Relaxed structures from a DFT study of the gas-phase protolysis Rh(CH2CHCH2)(CO)2 + HCOOH → Rh(HCOO)(CO)2 + CH3CHCH2

They can include metastable forms and fragments. Learned potentials proposed many of the starting structures.

The products' complex (6 C, 7 H, 4 O and 1 Rh atoms, singlet), relaxed in ωB97X-D3(BJ):
18
pbc="F F F"
Rh -0.778 0.283 -0.008
C 0.546 -0.782 1.468
H 0.572 -0.238 2.418
H 0.034 -1.748 1.456
C 1.358 -0.412 0.425
H 1.435 -1.098 -0.426
C 2.35 0.716 0.466
H 3.37 0.299 0.527
H 2.197 1.369 1.338
C -2.263 1.054 -1.006
O -3.082 1.688 -1.465
C -0.575 1.879 0.903
O -0.437 2.853 1.486
O -0.896 -1.536 -0.896
C -1.784 -1.792 -1.805
H -1.724 -2.837 -2.181
O -2.624 -1.023 -2.25
H 2.3 1.324 -0.449
